Relaxed structures from a DFT study of an O vacancy near the interface of amorphous SiO2 on amorphous InGaZnO4

They can include metastable forms and reference structures, such as a clean host or a free molecule. Learned potentials proposed many of the starting structures, and made any amorphous part.

A periodic cell (Ga40In40O299Si70Zn40, charge +2), relaxed in HSE06:
489
Lattice="11 11 0 -11 11 0 0 0 26.3236" pbc="T T T"
O -4.246 4.539 0.019
O -6.275 10.3 0.026
Si -1.68 10.078 0.123
Si 9.251 10.072 0.131
O 7.554 9.922 0.221
O -3.343 10.073 0.172
O 4.652 10.289 0.199
O -4.293 12.881 0.38
O 6.609 12.882 0.422
O 1.599 7.404 0.542
O -6.341 14.749 0.545
Zn 0.465 16.754 0.507
O 1.554 18.465 0.519
Zn 0.398 5.769 0.595
O -1.123 11.55 0.572
O 9.6 11.531 0.594
Zn -2.255 13.167 0.588
Zn 8.746 13.177 0.649
O 1.905 13.367 0.626
O 4.511 14.704 0.602
O 2.189 2.477 0.735
O 1.928 10.306 0.713
Ga 6.22 11.134 0.717
Ga -4.774 11.158 0.722
O -8.907 10.412 0.818
In 5.433 5.748 0.919
In -5.661 5.826 0.92
O -1.436 16.953 0.926
O -1.516 6.027 1.029
O 6.69 7.394 1.129
O -4.381 7.507 1.11
O -1.025 20.008 1.144
O -1.035 9.011 1.156
In 0.792 11.796 1.559
In -2.315 18.492 1.847
In -2.421 7.586 1.904
Ga 1.008 8.621 1.932
Zn 2.822 14.66 1.883
Ga 0.959 19.722 1.899
Zn 2.989 3.866 1.988
O 1.03 15.695 2.14
O -1.968 3.233 2.234
O 1.044 4.716 2.197
In -9.099 11.994 2.207
O -2 14.211 2.176
O -4.954 10.789 2.485
O 6.151 10.897 2.563
O 4.326 5.401 2.669
O 4.381 16.536 2.7
O -8.277 8.476 2.847
O 2.738 8.51 2.844
Zn -6.374 9.393 2.751
Zn 4.681 9.417 2.805
Ga -0.314 3.605 2.875
Ga -0.367 14.639 2.856
O -0.011 7.462 3.092
O 0.666 10.214 3.074
O 6.087 14.011 3.12
O -0.023 18.455 3.058
O 0.74 21.239 3.131
O 0.345 12.976 3.184
O -5.021 13.838 3.192
O 0.402 1.977 3.287
O -7.496 10.944 3.345
O 3.628 10.935 3.311
Zn 7.782 10.376 3.441
O -7.898 13.537 3.462
Zn -3.16 13.51 3.526
O 8.212 8.568 3.567
In 4.858 12.49 3.6
Zn 7.887 13.587 3.606
O 3.2 13.81 3.561
Zn 3.636 6.993 3.68
O -2.807 8.59 3.669
Ga -5.437 15.514 3.802
Ga 5.572 15.639 3.797
Zn 0.86 16.885 3.845
Zn 3.679 18.035 3.782
Zn 0.803 5.888 3.924
Zn -3.592 10.327 3.872
O -3.957 16.602 3.889
O -3.936 5.702 3.98
In -5.981 12.213 4.029
Ga 2.251 10.029 4.073
Ga -8.76 9.851 4.17
O 5.152 8.213 4.314
O -5.848 8.263 4.312
O -2.429 11.85 4.266
O 8.485 11.851 4.362
O -0.624 4.523 4.518
O -0.622 15.535 4.493
In -0.324 0.63 4.678
In -0.353 11.673 4.694
Zn 6.874 7.418 4.777
In -1.002 8.234 4.762
In -1.011 19.152 4.758
O 2.436 6.154 4.924
Zn -4.135 7.468 4.918
O 2.427 17.14 4.945
Ga -8.427 13.226 5.21
Ga 2.659 13.186 5.196
O -4.834 10.923 5.28
O 1.752 11.579 5.313
In -2.538 5.038 5.408
O -9.238 11.572 5.406
In -2.583 15.973 5.401
O -6.208 15.603 5.467
O 4.818 15.569 5.476
O 2.624 9.043 5.635
O -3.682 14.179 5.58
O 7.399 14.218 5.594
O -8.386 9.011 5.722
O 4.412 12.667 5.713
O -0.435 20.842 5.689
O -0.357 9.873 5.752
O -2.44 18.005 5.758
O -2.357 7.046 5.871
O -6.727 12.913 5.928
Zn -5.928 9.348 6.01
O 0.197 7.02 6.079
O 0.183 18.029 6.13
Zn 4.652 8.79 6.157
O -0.772 1.897 6.335
O 1.902 3.61 6.27
Ga 3.187 5.026 6.294
O -0.859 12.911 6.318
O 1.938 14.537 6.282
Ga 3.192 15.983 6.269
Zn -0.075 3.725 6.37
In -3.062 12.28 6.383
Zn -0.083 14.701 6.36
Ga 1.873 7.559 6.488
In 8.146 12.43 6.505
Ga 1.894 18.522 6.542
Ga -5.35 14.529 6.754
Ga 5.736 14.572 6.763
O 6.187 7.865 7.001
O -4.737 7.976 6.988
In 1.972 10.507 7.202
O 8.082 10.471 7.173
O -1.505 4.832 7.303
In -8.996 10.485 7.269
O -1.526 15.836 7.277
O 3.082 6.491 7.395
O -2.783 10.52 7.42
Ga -0.962 6.681 7.514
O 4.304 10.114 7.521
Ga 4.563 11.937 7.536
O 2.978 17.346 7.463
Zn -1.015 20.857 7.542
Zn -0.927 9.855 7.628
O -6.759 10.165 7.58
O -4.864 12.85 7.623
O 6.196 12.831 7.55
Ga -0.956 17.657 7.559
O -4.329 4.951 7.677
Ga -6.495 11.982 7.676
O -4.374 15.897 7.678
Ga 7.48 8.861 7.838
Ga -3.436 8.878 7.913
O 2.794 12.293 7.949
O -6.992 14.947 7.916
O 4.076 14.851 7.87
O 1.604 8.651 8.137
O -8.268 12.289 8.164
O -1.816 19.162 8.219
O 1.606 19.62 8.199
O -1.743 8.163 8.307
Zn -0.531 1.697 8.44
Zn -5.235 6.663 8.441
O -10.719 10.962 8.423
Zn -0.623 12.686 8.358
O -2.501 13.236 8.441
Ga 2.423 14.014 8.393
Ga 2.434 3.052 8.479
Zn 5.745 6.581 8.467
O 0.354 11.025 8.461
O 8.564 13.266 8.477
Ga -2.993 4.065 8.644
Ga -3.022 15.027 8.623
O 0.585 14.287 8.702
O 0.602 3.302 8.761
O 0.427 6.191 8.756
O 0.368 17.193 8.828
In 2.332 7.012 9.389
Ga -4.2 12.497 9.427
Ga 6.744 12.507 9.421
In 2.319 17.973 9.421
O -6.629 7.642 9.51
O 4.376 7.662 9.52
O -4.136 9.157 9.606
O 6.864 9.203 9.551
O 4.995 11.743 9.599
Ga -0.177 4.738 9.664
In -6.241 9.625 9.748
In 4.762 9.643 9.716
O -5.976 11.726 9.68
Ga -0.194 15.682 9.673
Zn 4.82 15.081 9.813
O -2.009 4.926 9.947
O -4.361 14.316 9.944
O 6.63 14.325 9.902
Zn -6.154 15.087 9.872
O -2.031 15.902 9.925
Zn 0.943 9.676 10.011
Zn 0.918 20.63 9.998
O 3.101 13.995 10.196
O -7.855 14.022 10.269
O -4.662 6.168 10.438
O -4.687 17.152 10.45
O 3.512 5.574 10.562
O 3.536 16.536 10.561
O -8.14 10.131 10.747
O 2.876 10.152 10.725
O -0.685 10.372 10.848
O 10.309 10.364 10.848
O -3.326 11.731 10.838
O 7.655 11.73 10.794
In -2.639 9.7 10.931
In 8.353 9.697 10.904
In -7.84 12.125 11.033
In 3.161 12.138 11.04
O 1.414 8.015 11.09
O 1.409 18.992 11.104
Ga -3.036 5.855 11.245
Ga -3.042 16.836 11.231
O 0.558 4.992 11.332
Ga -6.192 6.729 11.331
Ga 4.788 6.744 11.342
O 0.56 15.963 11.331
O -1.213 2.495 11.438
O -1.212 13.515 11.439
Zn 2.391 4.302 11.533
Zn 2.388 15.265 11.509
O -1.994 7.288 11.693
O -2.004 18.278 11.668
In -3.238 13.645 11.844
In 7.764 13.63 11.831
Ga -0.393 0.89 11.882
Ga -0.399 11.906 11.867
O 1.299 1.593 12.003
O 1.3 12.602 12.005
O -6.233 8.492 12.061
O 4.757 8.502 12.072
O 5.734 13.462 12.313
In 0.159 6.919 12.364
O -5.263 13.497 12.355
In 0.153 17.902 12.361
Zn -0.416 3.839 12.615
O -3.387 4.616 12.562
Zn -0.409 14.835 12.632
O -3.387 15.63 12.577
In -8.285 8.908 12.75
In 2.715 8.917 12.759
O -3.408 9.491 12.837
O 7.58 9.486 12.807
O 4.581 5.716 13.078
O -7.374 12.141 13.089
O 3.633 12.131 13.087
O 4.597 16.71 13.068
O 2.21 6.864 13.389
O -1.055 11.043 13.421
O 9.942 11.026 13.428
O 2.495 15.158 13.439
O 2.219 17.846 13.382
O 2.476 4.178 13.462
Ga -5.23 9.198 13.541
Ga 5.765 9.197 13.547
Si 5.151 12.538 13.538
Zn -2.477 18.901 13.534
Zn -2.464 7.909 13.561
Si -5.859 12.544 13.553
O -0.743 5.496 13.652
O -0.568 8.389 13.709
O -5.054 11.135 13.676
O 5.95 11.127 13.686
O -0.748 16.496 13.651
O -0.583 19.373 13.704
O -9.62 10.118 13.761
O 1.387 10.144 13.757
Zn -3.076 11.196 13.809
Zn 7.928 11.175 13.806
Si 3.136 5.627 13.908
In -5.017 15.232 13.904
In 5.997 15.239 13.898
Si 3.147 16.61 13.89
In 1.93 2.075 14.015
O -2.747 13.098 14.017
In 1.931 13.065 14.017
O 8.248 13.08 13.998
O -0.126 2.679 14.142
Si -0.144 9.882 14.158
O -0.117 13.683 14.159
Si -0.149 20.86 14.163
O -4.321 7.772 14.415
O 6.684 7.782 14.417
O -6.901 9.216 14.52
O 4.097 9.215 14.534
O -5.85 13.552 14.785
O 5.172 13.558 14.759
Si -1.516 2.536 14.973
Si -1.508 13.549 14.989
Si -1.229 5.441 15.193
Si -1.222 16.458 15.197
O -2.324 6.64 15.413
O -2.326 17.646 15.417
O -1.907 4.014 15.519
O -4.624 5.318 15.528
O 3.431 5.644 15.493
O -1.883 15.028 15.543
O -4.628 16.323 15.524
O 3.447 16.618 15.475
Si -3.971 6.74 15.633
Si -3.97 17.743 15.634
O -0.63 10.025 15.713
O -0.636 21.007 15.717
O -8.887 12.999 15.982
O 2.148 13.006 15.979
O 0.04 5.655 16.146
Si -6.93 9.686 16.088
Si 4.072 9.685 16.103
O 0.06 16.704 16.128
O -1.266 1.531 16.207
O -1.263 12.543 16.222
O -5.608 10.59 16.291
O 5.393 10.591 16.305
O -8.243 10.506 16.512
O 2.759 10.508 16.525
O -3.098 10.78 16.479
O 7.901 10.771 16.489
Si -1.489 11.006 16.664
Si 9.512 10.997 16.664
Si 3.597 5.117 17.023
Si 3.611 16.109 17.01
O -4.323 7.407 17.055
O 6.674 7.404 17.058
O -6.761 8.447 17.094
O 4.239 8.449 17.111
Si -8.524 11.986 17.148
O -6.613 14.732 17.067
O 4.401 14.725 17.074
Si 2.486 11.993 17.153
Si -4.486 11.185 17.263
Si 6.518 11.18 17.277
O -4.69 12.781 17.42
O 6.316 12.777 17.432
O 2.099 4.966 17.638
Si 0.574 5.496 17.647
O 2.11 15.971 17.622
Si 0.594 16.525 17.628
Si -5.721 7.492 17.872
Si 5.281 7.489 17.883
Si -6.045 13.523 17.944
O 4.476 6.102 17.967
O -7.211 12.407 18.014
O 3.793 12.41 18.032
Si 4.964 13.521 17.961
O 4.48 17.101 17.954
O 9.935 10.748 18.19
O -1.067 10.754 18.189
O -9.725 11.911 18.224
O 1.27 11.931 18.211
O 0.53 6.982 18.293
O 0.562 18.001 18.295
O -0.401 4.525 18.508
O -0.395 15.546 18.462
O -4.535 10.524 18.739
O 6.469 10.523 18.756
Si -0.072 11.712 19.043
Si -0.07 0.696 19.055
O -0.918 2.052 19.288
O -5.263 8.065 19.324
O 5.748 8.062 19.334
O -0.922 13.069 19.265
O -5.673 14.094 19.42
O 5.341 14.095 19.435
O 2.569 8.059 19.618
O 2.589 19.103 19.624
Si 1.108 7.372 19.732
Si -0.668 14.582 19.725
Si 1.141 18.387 19.736
Si -0.664 3.556 19.773
Si -5.136 9.586 19.901
Si 5.846 9.588 19.909
O -6.657 9.944 20.348
O 4.309 9.928 20.305
O 3.1 4.076 20.416
O 3.105 15.023 20.446
O 0.134 8.418 20.482
O -10.717 11.031 20.473
O 0.29 11.051 20.461
O 0.156 19.402 20.517
O 1.256 6.03 20.609
O -1.92 15.118 20.63
O 1.324 17.037 20.592
O 0.641 3.5 20.713
O -1.904 4.07 20.707
O 0.628 14.528 20.676
Si 4.683 14.847 20.681
Si -6.33 14.857 20.659
O 5.284 5.343 20.888
Si -7.676 8.817 20.882
Si 3.309 8.794 20.859
O 5.26 16.349 20.901
Si 1.743 4.583 21.099
Si 1.75 15.577 21.09
O -4.273 9.739 21.251
Si 0.603 9.731 21.316
O 6.659 9.758 21.287
Si 0.607 20.726 21.345
O -8.825 9.575 21.731
O 2.166 9.559 21.707
O -6.965 7.648 21.77
O 4.038 7.638 21.751
O -6.119 13.99 22.009
O 4.92 13.994 22.034
Si -6.008 6.392 22.101
Si 5.006 6.391 22.081
Si -2.232 14.965 22.203
Si -2.209 3.957 22.288
O -4.555 6.953 22.492
O 6.457 6.968 22.463
O -3.54 14.074 22.471
O 7.488 14.058 22.577
O 1.913 4.699 22.694
O -0.18 9.825 22.704
O 1.88 15.691 22.693
O -0.181 20.826 22.734
Si -4.249 10.368 22.755
Si 6.722 10.371 22.797
O -4.941 11.826 22.808
O -2.122 8.06 22.912
O 6.044 11.834 22.903
Si -4.943 13.42 22.945
O -0.926 14.368 22.937
O -2.111 19.057 22.86
O -0.898 3.396 23.049
O -2.464 5.421 22.994
Si 6.061 13.432 23.016
O -2.457 16.41 22.968
O -2.674 10.631 23.071
O 8.31 10.621 23.058
Si -3.152 6.873 23.242
Si -3.139 17.877 23.204
O 4.367 5.539 23.335
O 4.325 16.542 23.346
Si -1.571 9.513 23.401
Si 9.411 9.506 23.401
Si 2.922 5.015 23.89
O -4.895 9.399 23.855
O 6.093 9.402 23.911
Si 2.88 16.019 23.894
O -5.25 13.839 24.486
O 5.693 13.881 24.538
Si -0.47 14.352 24.485
Si -0.493 3.438 24.616
O 2.369 6.282 24.747
O 0.694 13.242 24.658
O 2.95 3.647 24.775
O 2.904 14.637 24.776
O 2.323 17.286 24.76
O -3.382 17.885 24.819
O 0.678 2.361 24.896
O -3.425 6.897 24.854
O -1.267 9.563 24.985
O -1.362 20.508 24.994
O 2.878 9.011 25.081
O -8.202 9.063 25.067
O 2.944 11.844 25.116
O -8.079 11.889 25.111
O -0.123 15.826 25.109
O -0.18 4.932 25.2
Si 2.171 13.288 25.339
O -1.871 14.066 25.287
Si 2.212 2.345 25.437
O -1.927 3.171 25.378
In -4.829 8.448 25.609
In 6.217 8.366 25.626
In -2.281 16.2 25.564
In -2.375 5.243 25.694
Si 2.785 7.505 25.715
Si 2.734 18.553 25.691
Si 3.1 10.409 25.91
Si -7.883 10.454 25.883
Si -5.064 14.195 26.042
O -6.704 7.272 26.134
Si 5.824 14.196 26.114
O 4.346 7.22 26.178
O -4.107 15.511 26.253

A periodic cell (Ga40In40O299Si70Zn40), relaxed in HSE06:
489
Lattice="11 11 0 -11 11 0 0 0 26.3236" pbc="T T T"
Si 9.344 10.076 0.049
O 7.66 9.968 0.062
Si -1.683 10.09 0.075
O -3.372 9.957 0.176
O -1.26 11.573 0.34
O 9.782 11.55 0.366
O -4.284 12.904 0.414
O 6.73 12.891 0.433
O 1.562 7.516 0.546
O 1.548 18.51 0.519
Zn 0.434 5.824 0.59
Zn 8.852 13.138 0.58
Zn -2.148 13.176 0.586
O -6.354 14.765 0.559
O 4.666 14.763 0.561
Zn 0.408 16.832 0.583
O 2.175 2.512 0.717
Ga 6.299 11.132 0.665
Ga -4.713 11.16 0.711
O 2.183 13.543 0.716
O -8.832 10.473 0.808
In -5.603 5.791 0.926
In 5.39 5.812 0.899
O 2.243 10.504 0.854
O -1.474 6.068 0.987
O -1.492 17.096 0.988
O -4.364 7.461 1.11
O 6.649 7.459 1.091
O -0.991 9.085 1.173
O -1.003 20.062 1.165
In -2.39 7.642 1.826
Ga 0.953 8.74 1.946
In -2.406 18.647 1.876
Ga 0.917 19.716 1.922
Zn 3.003 3.874 1.97
Zn 2.959 14.92 1.983
O -1.968 3.184 2.195
O 1.033 4.728 2.183
In -9.081 12.012 2.192
In 1.986 12.066 2.231
O -1.979 14.26 2.17
O 1.004 15.755 2.179
O 6.121 10.519 2.349
O -4.957 10.779 2.469
O 4.324 5.411 2.668
Zn -6.389 9.382 2.724
Zn 4.606 9.386 2.743
O 4.301 16.392 2.676
O -8.285 8.458 2.843
Ga -0.328 3.596 2.859
O 2.768 8.498 2.865
Ga -0.323 14.594 2.851
O -0.003 7.5 3.095
O -10.242 10.26 3.114
O 0.797 10.256 3.138
O -0.033 18.496 3.105
O 0.342 12.941 3.206
O -5.009 13.838 3.201
O 0.452 2.008 3.306
O -7.487 10.934 3.348
O 5.911 13.722 3.274
O 3.586 11.009 3.439
Zn 7.793 13.443 3.439
O -7.87 13.536 3.438
Zn -3.144 13.486 3.453
O 2.965 13.634 3.46
O -2.843 8.557 3.619
Zn 3.649 6.974 3.736
O 8.166 8.588 3.682
Zn 3.652 17.976 3.749
Ga 5.498 15.42 3.795
Ga -5.443 15.514 3.796
O -4.039 5.551 3.902
Zn 0.796 5.897 3.878
Zn -3.604 10.301 3.855
Zn 7.376 10.339 3.875
O -3.979 16.615 3.925
Zn 0.787 16.898 3.893
In -5.969 12.199 4.013
Ga -8.755 9.842 4.158
Ga 2.29 9.906 4.183
O -2.461 11.839 4.249
O -5.869 8.201 4.259
O 8.575 11.837 4.297
In 5.307 11.944 4.329
O 5.116 8.186 4.357
O -0.653 4.527 4.488
O -0.635 15.498 4.506
In -0.333 0.61 4.642
In -0.363 11.615 4.632
Zn -4.18 7.368 4.782
Zn 6.851 7.406 4.848
In -1.07 8.169 4.756
In -1.048 19.18 4.79
O 2.396 6.144 4.941
O 2.402 17.125 4.945
Ga -8.439 13.215 5.171
Ga 2.615 13.187 5.18
In -2.606 4.953 5.342
O -4.858 10.877 5.265
O -9.24 11.563 5.389
O 1.741 11.559 5.417
In -2.58 15.943 5.372
O 4.743 15.545 5.476
O -6.237 15.596 5.46
O -3.705 14.173 5.603
O 7.304 14.188 5.644
O -8.365 9.001 5.711
O 2.629 8.995 5.734
O -0.453 9.836 5.709
O -0.367 20.834 5.727
O -2.455 6.963 5.778
O -2.418 17.961 5.831
O -6.738 12.903 5.904
Zn -5.952 9.297 5.978
O 4.265 12.849 5.982
O 0.143 7.008 6.102
Zn 4.73 8.926 6.144
O 0.178 18.015 6.117
O -0.801 1.879 6.325
O 1.873 3.577 6.253
Zn -0.115 3.702 6.316
Ga 3.154 4.994 6.288
O -0.887 12.851 6.304
O 1.888 14.521 6.321
Zn -0.12 14.644 6.331
Ga 3.137 15.968 6.287
In -3.071 12.26 6.357
In 8.087 12.381 6.43
Ga 1.83 7.517 6.529
Ga 1.885 18.52 6.523
Ga -5.357 14.521 6.735
Ga 5.639 14.509 6.772
O -4.795 7.95 6.983
O 6.195 7.887 7.022
In -9.021 10.479 7.24
O 8.133 10.47 7.241
O -1.563 4.799 7.273
In 1.967 10.502 7.277
O -1.552 15.789 7.287
O 2.993 6.412 7.437
O -2.843 10.513 7.444
Ga -1.007 6.623 7.52
O 2.977 17.358 7.458
Ga -1 17.634 7.518
Zn -0.984 9.829 7.58
O 4.255 10.132 7.587
O -6.767 10.154 7.562
Ga -6.51 11.972 7.636
O -4.88 12.834 7.609
O 6.16 12.784 7.617
Zn -0.988 20.838 7.57
O -4.425 4.905 7.708
Ga 4.5 11.956 7.728
O -4.415 15.891 7.699
Ga -3.496 8.853 7.891
Ga 7.497 8.862 7.866
O -7.013 14.909 7.903
O 4.015 14.866 7.933
O -1.804 8.122 8.245
O 1.569 8.625 8.183
O 2.729 12.236 8.241
O -8.275 12.267 8.155
O 1.594 19.619 8.188
Zn -0.647 12.66 8.343
O -1.808 19.145 8.252
Zn -0.568 1.683 8.38
Zn -5.313 6.621 8.394
O -10.706 10.966 8.448
O -2.523 13.223 8.444
Ga 2.386 14.017 8.444
Ga 2.404 3.027 8.458
Zn 5.737 6.583 8.463
O 0.281 10.972 8.463
O 8.53 13.238 8.455
Ga -3.032 4.039 8.606
Ga -3.03 15.021 8.601
O 0.579 3.279 8.76
O 0.367 6.171 8.779
O 0.551 14.252 8.755
O 0.345 17.177 8.802
In 2.3 6.975 9.406
Ga -4.21 12.486 9.399
Ga 6.794 12.482 9.422
In 2.288 17.965 9.409
O -6.652 7.636 9.509
O 4.353 7.637 9.52
O -4.164 9.131 9.603
O 6.859 9.187 9.578
Ga -0.211 4.698 9.67
In -6.264 9.62 9.696
O -5.991 11.716 9.675
O 5.015 11.711 9.698
Ga -0.219 15.681 9.664
In 4.756 9.61 9.777
Zn -6.177 15.064 9.83
Zn 4.826 15.083 9.836
O -2.045 4.898 9.927
O -4.381 14.302 9.938
O 6.634 14.297 9.932
O -2.054 15.884 9.932
Zn 0.894 9.632 10
Zn 0.921 20.635 9.986
O -7.88 14.008 10.255
O 3.103 14.02 10.257
O -4.704 6.128 10.446
O -4.689 17.157 10.453
O 3.501 5.55 10.57
O 3.491 16.56 10.579
O -8.147 10.118 10.746
O 2.846 10.117 10.764
O -3.351 11.725 10.829
O 7.678 11.718 10.828
In -2.675 9.703 10.907
In 8.36 9.678 10.91
O -0.71 10.338 10.877
O 10.312 10.342 10.865
In -7.838 12.112 11.012
In 3.117 12.123 11.002
O 1.386 7.988 11.096
O 1.39 18.989 11.103
Ga -3.065 5.834 11.226
Ga -3.052 16.831 11.229
O 0.54 4.974 11.332
Ga -6.219 6.732 11.322
Ga 4.78 6.723 11.336
O 0.53 15.966 11.331
O -1.217 2.497 11.445
Zn 2.372 4.276 11.525
O -1.235 13.493 11.453
Zn 2.366 15.283 11.531
O -2.012 7.259 11.685
O -2.013 18.273 11.678
In -3.261 13.646 11.815
In 7.757 13.646 11.82
Ga -0.402 0.886 11.867
Ga -0.422 11.884 11.874
O 1.294 1.579 11.997
O 1.273 12.576 12.01
O -6.252 8.478 12.073
O 4.76 8.492 12.058
In 0.134 6.904 12.361
O -5.273 13.497 12.363
O 5.739 13.495 12.35
In 0.141 17.898 12.36
Zn -0.426 3.834 12.624
O -3.383 4.621 12.578
Zn -0.432 14.828 12.624
O -3.392 15.624 12.579
In -8.299 8.905 12.733
In 2.698 8.915 12.737
O -3.428 9.482 12.822
O 7.578 9.482 12.816
O 4.581 5.71 13.078
O -7.378 12.131 13.077
O 3.616 12.14 13.064
O 4.576 16.701 13.079
O 2.208 6.858 13.387
O -1.068 11.033 13.443
O 9.939 11.032 13.43
O 2.201 17.851 13.395
O 2.473 4.169 13.457
Zn -2.487 7.897 13.536
Ga -5.243 9.189 13.534
Ga 5.763 9.196 13.533
Si 5.127 12.54 13.536
O 2.464 15.166 13.463
Zn -2.482 18.897 13.541
Si -5.869 12.537 13.553
O -0.74 5.489 13.664
O -0.594 8.374 13.713
O -5.062 11.129 13.676
O 5.937 11.131 13.661
O -0.758 16.49 13.656
O -0.591 19.374 13.709
O -9.623 10.117 13.762
O 1.373 10.117 13.769
Zn -3.086 11.189 13.79
Zn 7.918 11.192 13.775
Si 3.132 5.62 13.899
In -5.022 15.22 13.9
In 5.975 15.223 13.891
Si 3.131 16.614 13.902
In 1.925 2.061 14
O -2.762 13.09 14.016
In 1.922 13.063 14.008
O 8.246 13.089 14.012
O -0.124 2.679 14.15
Si -0.158 9.863 14.166
O -0.129 13.684 14.158
Si -0.153 20.863 14.159
O -4.327 7.767 14.416
O 6.675 7.776 14.42
O -6.907 9.216 14.523
O 4.094 9.215 14.515
O -5.864 13.542 14.788
O 5.129 13.543 14.773
Si -1.514 2.54 14.979
Si -1.521 13.54 14.983
Si -1.227 5.445 15.203
Si -1.232 16.442 15.199
O -2.331 6.633 15.419
O -2.331 17.635 15.422
O -1.891 4.015 15.542
O -4.629 5.304 15.52
O 3.431 5.633 15.486
O -1.903 15.016 15.543
O -4.636 16.315 15.521
O 3.433 16.631 15.489
Si -3.977 6.727 15.627
Si -3.977 17.734 15.631
O -0.627 10.01 15.727
O -0.627 21.012 15.719
O -8.864 13.003 15.966
O 2.116 12.994 15.978
O 0.045 5.685 16.149
Si -6.928 9.688 16.087
Si 4.074 9.689 16.08
O 0.048 16.671 16.137
O -1.258 1.538 16.213
O -1.262 12.537 16.218
O -5.609 10.598 16.29
O 5.394 10.598 16.274
O -8.24 10.508 16.517
O 2.762 10.505 16.511
O -3.096 10.777 16.467
O 7.906 10.778 16.462
Si -1.488 11.002 16.662
Si 9.514 11.003 16.656
Si 3.603 5.117 17.017
Si 3.605 16.113 17.018
O -4.326 7.389 17.053
O 6.676 7.394 17.058
O -6.752 8.453 17.096
O 4.251 8.456 17.09
Si -8.515 11.995 17.139
Si 2.48 11.985 17.145
O -6.596 14.74 17.079
O 4.403 14.735 17.079
Si 6.52 11.189 17.243
Si -4.479 11.189 17.253
O -4.682 12.784 17.414
O 6.316 12.783 17.407
O 2.105 4.957 17.631
Si 0.592 5.519 17.645
O 2.106 15.951 17.631
Si 0.591 16.508 17.635
Si -5.719 7.493 17.875
Si 5.281 7.497 17.876
O 4.465 6.116 17.961
O -7.207 12.415 18.014
O 3.793 12.408 18.012
Si -6.034 13.525 17.951
Si 4.964 13.519 17.951
O 4.468 17.11 17.963
O -1.076 10.759 18.192
O 9.926 10.767 18.187
O -9.728 11.929 18.202
O 1.281 11.898 18.223
O 0.582 7.009 18.284
O 0.575 17.999 18.27
O -0.396 4.562 18.505
O -0.395 15.549 18.493
O -4.512 10.528 18.727
O 6.478 10.526 18.715
Si -0.068 0.715 19.04
Si -0.069 11.699 19.052
O -0.9 2.079 19.28
O -5.246 8.075 19.32
O 5.748 8.079 19.322
O -0.894 13.069 19.278
O -5.651 14.083 19.427
O 5.348 14.074 19.429
O 2.611 8.137 19.597
O 2.61 19.117 19.584
Si 1.179 7.391 19.72
Si 1.17 18.386 19.705
Si -0.656 3.587 19.765
Si -0.649 14.577 19.758
Si -5.118 9.599 19.893
Si 5.888 9.604 19.894
O -6.643 9.961 20.315
O 4.369 9.969 20.337
O -10.704 11.038 20.448
O 3.107 3.95 20.465
O 1.398 6.032 20.548
O 0.188 8.39 20.511
O 0.271 11.025 20.469
O 3.122 14.98 20.47
O 1.375 17.032 20.547
O 0.181 19.4 20.478
O 0.639 3.542 20.714
O -1.898 4.103 20.69
O 0.652 14.534 20.698
Si -6.308 14.829 20.681
Si 4.705 14.829 20.685
O -1.893 15.092 20.678
Si -7.658 8.829 20.846
O 5.217 5.352 20.864
Si 3.344 8.843 20.863
O 5.256 16.345 20.866
Si 1.781 4.579 21.105
Si 1.78 15.583 21.1
O -4.263 9.773 21.242
O 6.767 9.787 21.224
Si 0.621 9.722 21.337
Si 0.624 20.726 21.309
O -6.942 7.66 21.723
O 4.049 7.669 21.74
O -8.806 9.585 21.691
O 2.195 9.602 21.706
O -6.023 13.998 22.033
O 4.984 13.994 22.037
Si -5.986 6.404 22.06
Si 5.005 6.409 22.065
Si -2.177 3.959 22.276
Si -2.178 14.962 22.265
O 6.483 6.942 22.38
O -4.52 6.952 22.408
O -3.451 14.021 22.535
O 7.556 14.01 22.54
O 1.922 4.757 22.697
O -0.159 9.797 22.727
O 1.913 15.755 22.692
O -0.163 20.811 22.69
O -2.097 8.023 22.83
Si 6.776 10.346 22.762
Si -4.23 10.355 22.769
O -2.093 19.028 22.823
O -4.907 11.819 22.874
O 6.096 11.81 22.874
O -0.84 3.434 23.009
O -2.472 5.401 23.006
Si -4.877 13.417 23
Si 6.127 13.406 23.005
O -0.845 14.436 23.004
O -2.464 16.411 22.975
O -2.65 10.589 23.082
O 8.35 10.584 23.109
Si -3.149 6.873 23.21
Si -3.148 17.875 23.188
O 4.368 5.593 23.34
O 4.367 16.583 23.324
Si -1.559 9.453 23.402
Si -1.544 20.453 23.394
O -4.887 9.349 23.822
O 6.106 9.315 23.777
Si 2.918 5.093 23.905
Si 2.918 16.088 23.894
O -5.215 13.871 24.52
O 5.804 13.858 24.529
Si -0.428 3.465 24.578
Si -0.444 14.488 24.575
O 2.358 6.373 24.744
O 2.363 17.373 24.724
O 0.743 2.385 24.823
O 2.967 3.726 24.789
O -3.424 6.915 24.815
O 0.728 13.415 24.837
O 2.972 14.728 24.78
O -3.433 17.913 24.792
O -1.316 9.385 24.987
O -1.234 20.386 24.969
O -8.162 9.103 25.073
O 2.798 9.119 25.086
O -8.008 11.946 25.097
O 2.955 11.957 25.084
O -0.11 4.958 25.17
O -0.131 15.984 25.16
O -1.853 3.194 25.336
O -1.873 14.22 25.329
Si 2.254 2.389 25.422
Si 2.242 13.405 25.425
In -2.3 5.277 25.637
In -4.828 8.45 25.619
In 6.185 8.463 25.6
In -2.316 16.301 25.645
Si 2.746 7.613 25.718
Si 2.75 18.598 25.712
Si -7.825 10.502 25.87
Si 3.181 10.524 25.862
Si -5.051 14.217 26.089
Si 5.966 14.207 26.099
O -6.702 7.288 26.197
O 4.299 7.311 26.187
O 4.802 10.353 26.201
O -4.111 4.549 26.32
O -6.219 10.324 26.312
O -4.136 15.562 26.305
